Relaxed structures: F-43m GaN(110) on Pnma SrHfO3(001)

3 cells of GaN(110) on 1 of SrHfO3(001), with [1-1-2] along [100]; the film is strained by +4.9% and +4.6% in the plane and −2.0% along its normal. The learned potential PET-MAD placed the film on the substrate, for up to three pairs of terminations. DFT then relaxed up to 6 Å on each side of the interface, with the rest of the substrate held and the rest of the film rigid, and the same atoms of each slab alone.

The interface (36 Ga, 14 Hf, 36 N, 42 O and 14 Sr atoms), relaxed in r2SCAN+rVV10:
142
Lattice="5.779 0 0 0 8.1463 0 0 0 51.2" pbc="T T F"
O 3.834 0.053 6.763
O 1.865 3.99 6.875
O 0.08 6.12 7.462
Sr 2.809 6.144 7.692
Sr 2.91 2.06 7.792
Hf 5.471 8.093 7.796
Hf 0.217 4.112 7.878
O 5.69 2.034 7.955
O 4.085 4.314 8.981
O 1.469 7.964 9.184
O 4.405 7.778 9.379
O 1.128 4.251 9.604
O 2.846 2.035 10.325
Hf 2.866 0.001 10.697
Sr 0.105 2.029 10.692
Hf 2.93 4.072 10.685
Sr 5.72 6.144 10.707
O 2.874 6.103 11.088
O 4.516 0.291 11.966
O 4.516 3.782 11.966
O 1.627 0.291 12.33
O 1.627 3.782 12.33
O 0.079 6.11 13.196
Hf 0 0 13.589
Sr 3.031 2.037 13.559
Hf 0 4.073 13.589
Sr 2.748 6.11 13.619
O 5.7 2.037 13.981
O 4.152 4.364 14.847
O 4.152 7.855 14.847
O 1.263 4.364 15.211
O 1.263 7.855 15.211
O 2.81 2.037 16.076
Sr 5.638 6.11 16.439
Hf 2.889 0 16.469
Sr 0.141 2.037 16.499
Hf 2.889 4.073 16.469
O 2.969 6.11 16.862
O 4.516 0.291 17.728
O 4.516 3.782 17.728
O 1.627 0.291 18.091
O 1.627 3.782 18.091
O 0.079 6.11 18.957
Sr 3.031 2.037 19.32
Hf 0 0 19.35
Hf 0 4.073 19.35
Sr 2.748 6.11 19.38
O 5.7 2.037 19.743
O 4.152 4.364 20.608
O 4.152 7.855 20.608
O 1.296 7.821 20.9
O 1.256 4.295 21.002
O 2.926 2.039 21.841
Hf 2.846 0.012 22.2
Sr 0.053 2.103 22.237
Sr 5.672 6.072 22.175
Hf 2.913 4.057 22.266
O 2.915 6.112 22.53
O 4.598 3.849 23.469
O 1.329 0.431 23.571
O 4.25 0.199 23.767
O 1.643 3.798 23.939
O 0.007 6.118 24.666
Sr 3.031 6.147 24.953
Sr 2.902 1.953 25.079
Hf 0.091 8.114 25.114
Hf 0.016 4.153 25.245
O 5.664 2.018 25.728
O 4.007 4.331 26.047
O 1.843 7.824 26.076
N 1.179 4.864 27.221
N 5.053 7.672 27.27
Ga 4.929 1.492 27.544
N 3.14 2.167 27.543
Ga 1.096 6.87 27.53
Ga 3.001 4.071 27.583
Ga 4.05 6.936 28.845
Ga 2.116 1.445 28.947
Ga 0.188 4.208 28.868
N 0.251 2.204 28.951
N 4.086 4.934 28.953
N 2.153 7.58 28.981
N 5.037 7.621 30.449
Ga 5.004 1.497 30.507
N 3.11 2.181 30.525
Ga 3.092 4.202 30.512
N 1.182 4.891 30.456
Ga 1.155 6.905 30.52
N 0.224 2.185 32.049
Ga 0.197 4.2 32.03
N 4.08 4.907 32.05
Ga 4.051 6.925 32.023
Ga 2.119 1.487 32.053
N 2.149 7.613 32.054
Ga 5.01 1.487 33.595
N 3.109 2.183 33.595
Ga 3.084 4.203 33.595
N 1.183 4.899 33.595
Ga 1.157 6.918 33.595
N 5.036 7.614 33.595
Ga 2.12 1.487 35.153
N 0.22 2.183 35.153
Ga 0.194 4.203 35.153
N 4.072 4.899 35.153
Ga 4.047 6.918 35.153
N 2.146 7.614 35.153
Ga 5.01 1.487 36.711
N 3.109 2.183 36.711
Ga 3.084 4.203 36.711
N 1.183 4.899 36.711
Ga 1.157 6.918 36.711
N 5.036 7.614 36.711
Ga 2.12 1.487 38.269
N 0.22 2.183 38.269
Ga 0.194 4.203 38.269
N 4.072 4.899 38.269
Ga 4.047 6.918 38.269
N 2.146 7.614 38.269
Ga 5.01 1.487 39.827
N 3.109 2.183 39.827
Ga 3.084 4.203 39.827
N 1.183 4.899 39.827
Ga 1.157 6.918 39.827
N 5.036 7.614 39.827
Ga 2.112 1.481 41.354
N 0.211 2.176 41.382
Ga 0.186 4.196 41.354
N 4.063 4.891 41.382
Ga 4.038 6.912 41.354
N 2.137 7.606 41.382
Ga 4.99 1.472 42.992
N 3.123 2.19 42.96
Ga 3.064 4.187 42.992
N 1.196 4.905 42.96
Ga 1.137 6.903 42.992
N 5.049 7.621 42.96
Ga 1.922 1.347 44.236
Ga 5.775 4.062 44.236
Ga 3.849 6.778 44.236
N 0.275 2.219 44.436
N 4.128 4.934 44.436
N 2.202 7.65 44.436

The strained slab of F-43m GaN(110) alone (36 Ga and 36 N atoms), relaxed in r2SCAN+rVV10:
72
Lattice="5.779 0 0 0 8.1463 0 0 0 30.24" pbc="T T F"
N 3.164 2.222 6.618
N 1.238 4.937 6.618
N 5.09 7.653 6.618
Ga 4.814 1.351 6.814
Ga 2.888 4.067 6.814
Ga 0.962 6.782 6.814
Ga 2.105 1.478 8.066
N 0.237 2.196 8.097
Ga 0.179 4.193 8.066
N 4.09 4.912 8.096
Ga 4.032 6.908 8.066
N 2.164 7.627 8.097
Ga 5.005 1.486 9.696
N 3.104 2.181 9.678
Ga 3.078 4.201 9.696
N 1.177 4.897 9.678
Ga 1.152 6.917 9.696
N 5.03 7.612 9.678
Ga 2.122 1.492 11.224
N 0.222 2.187 11.23
Ga 0.196 4.207 11.224
N 4.074 4.903 11.23
Ga 4.048 6.922 11.224
N 2.148 7.618 11.23
Ga 5.008 1.49 12.783
N 3.108 2.186 12.782
Ga 3.082 4.205 12.783
N 1.181 4.902 12.782
Ga 1.155 6.921 12.783
N 5.034 7.617 12.782
Ga 2.119 1.49 14.341
N 0.218 2.186 14.34
Ga 0.192 4.205 14.341
N 4.071 4.902 14.34
Ga 4.045 6.921 14.341
N 2.144 7.617 14.34
Ga 5.008 1.49 15.899
N 3.108 2.186 15.898
Ga 3.082 4.205 15.899
N 1.181 4.902 15.898
Ga 1.155 6.921 15.899
N 5.034 7.617 15.898
Ga 2.119 1.49 17.457
N 0.218 2.186 17.456
Ga 0.192 4.205 17.457
N 4.071 4.902 17.456
Ga 4.045 6.921 17.457
N 2.144 7.617 17.456
Ga 5.008 1.49 19.014
N 3.108 2.186 19.014
Ga 3.082 4.205 19.014
N 1.181 4.902 19.014
Ga 1.155 6.921 19.014
N 5.034 7.617 19.014
Ga 2.11 1.484 20.542
Ga 0.184 4.199 20.542
Ga 4.037 6.915 20.542
N 0.209 2.178 20.57
N 4.062 4.894 20.57
N 2.135 7.609 20.57
N 3.121 2.193 22.148
N 1.195 4.908 22.148
N 5.047 7.624 22.148
Ga 4.989 1.474 22.18
Ga 3.062 4.19 22.18
Ga 1.136 6.905 22.18
Ga 1.921 1.35 23.424
Ga 5.773 4.065 23.424
Ga 3.847 6.78 23.424
N 0.274 2.222 23.624
N 4.126 4.937 23.624
N 2.2 7.653 23.624

The interface (36 Ga, 14 Hf, 36 N, 42 O and 14 Sr atoms), relaxed in r2SCAN+rVV10:
142
Lattice="5.779 0 0 0 8.1463 0 0 0 51.2" pbc="T T F"
O 1.903 0.051 6.843
O 1.902 4.026 6.844
O 5.577 6.112 7.374
Sr 3.018 6.114 7.549
Sr 3.037 2.041 7.705
O 5.605 2.039 7.793
Hf 0.235 4.12 7.805
Hf 0.235 8.103 7.804
O 4.115 4.258 8.961
O 4.116 7.964 8.961
O 1.126 4.311 9.533
O 1.126 7.907 9.531
O 2.74 2.038 10.234
Hf 2.921 0.008 10.606
Hf 2.921 4.067 10.607
Sr 0.147 2.038 10.665
Sr 5.608 6.111 10.652
O 2.985 6.111 10.996
O 4.516 0.291 11.895
O 4.516 3.782 11.895
O 1.627 0.291 12.259
O 1.627 3.782 12.259
O 0.079 6.11 13.124
Hf 0 0 13.517
Sr 3.031 2.037 13.487
Hf 0 4.073 13.517
Sr 2.748 6.11 13.547
O 5.7 2.037 13.91
O 4.152 4.364 14.776
O 4.152 7.855 14.776
O 1.263 4.364 15.139
O 1.263 7.855 15.139
O 2.81 2.037 16.005
Hf 2.889 0 16.398
Sr 0.141 2.037 16.428
Hf 2.889 4.073 16.398
Sr 5.638 6.11 16.368
O 2.969 6.11 16.791
O 4.516 0.291 17.656
O 4.516 3.782 17.656
O 1.627 0.291 18.02
O 1.627 3.782 18.02
O 0.079 6.11 18.886
Sr 3.031 2.037 19.249
Hf 0 0 19.279
Hf 0 4.073 19.279
Sr 2.748 6.11 19.308
O 5.7 2.037 19.671
O 4.152 4.364 20.537
O 4.152 7.855 20.537
O 1.289 4.392 20.868
O 1.274 7.833 20.9
O 2.766 2.039 21.78
Hf 2.89 0.006 22.13
Sr 5.645 6.057 22.124
Sr 0.152 2.084 22.155
Hf 2.845 4.088 22.206
O 3.041 6.124 22.559
O 4.533 0.411 23.441
O 4.525 3.691 23.378
O 1.439 3.838 23.71
O 1.609 0.219 23.768
O 0.09 6.104 24.642
Sr 2.93 2.011 24.904
Hf 5.728 0.041 25.027
Sr 2.575 6.294 25.015
Hf 5.526 4.152 25.1
O 3.495 4.245 25.598
O 0.279 2.077 25.686
O 4.135 7.72 26.088
N 1.086 7.687 27.15
N 5.247 4.874 27.32
N 2.988 2.17 27.437
Ga 1.199 1.488 27.47
Ga 3.412 4.046 27.466
Ga 5.101 6.829 27.485
Ga 2.169 6.95 28.744
Ga 4.053 1.448 28.85
N 2.246 4.936 28.794
N 0.159 2.198 28.907
Ga 0.369 4.199 28.862
N 4.053 7.593 28.922
Ga 1.214 1.494 30.434
N 3.109 2.193 30.442
Ga 3.192 4.214 30.414
N 5.096 4.9 30.411
Ga 5.073 6.912 30.449
N 1.193 7.617 30.363
Ga 2.189 6.93 31.94
Ga 4.113 1.498 31.97
N 0.232 2.189 31.98
Ga 0.278 4.205 31.971
N 2.177 4.911 31.952
N 4.087 7.625 31.982
Ga 1.231 1.495 33.519
N 3.132 2.191 33.518
Ga 3.158 4.21 33.519
N 5.058 4.906 33.518
Ga 5.084 6.926 33.519
N 1.205 7.622 33.518
Ga 4.121 1.495 35.076
N 0.242 2.191 35.076
Ga 0.268 4.21 35.076
N 2.169 4.906 35.076
Ga 2.194 6.926 35.076
N 4.095 7.622 35.076
Ga 1.231 1.495 36.634
N 3.132 2.191 36.634
Ga 3.158 4.21 36.634
N 5.058 4.906 36.634
Ga 5.084 6.926 36.634
N 1.205 7.622 36.634
Ga 4.121 1.495 38.192
N 0.242 2.191 38.192
Ga 0.268 4.21 38.192
N 2.169 4.906 38.192
Ga 2.194 6.926 38.192
N 4.095 7.622 38.192
N 3.132 2.191 39.75
N 5.058 4.906 39.75
N 1.205 7.622 39.75
Ga 1.231 1.495 39.75
Ga 3.158 4.21 39.75
Ga 5.084 6.926 39.75
Ga 4.129 1.488 41.278
N 0.251 2.183 41.306
Ga 0.276 4.204 41.278
N 2.178 4.899 41.306
Ga 2.203 6.919 41.278
N 4.104 7.614 41.306
Ga 1.251 1.479 42.915
N 3.118 2.198 42.883
Ga 3.177 4.195 42.915
N 5.045 4.913 42.883
Ga 5.104 6.91 42.915
N 1.192 7.628 42.883
Ga 4.319 1.355 44.16
Ga 0.466 4.07 44.16
Ga 2.392 6.785 44.16
N 0.187 2.227 44.359
N 2.113 4.942 44.359
N 4.04 7.657 44.359
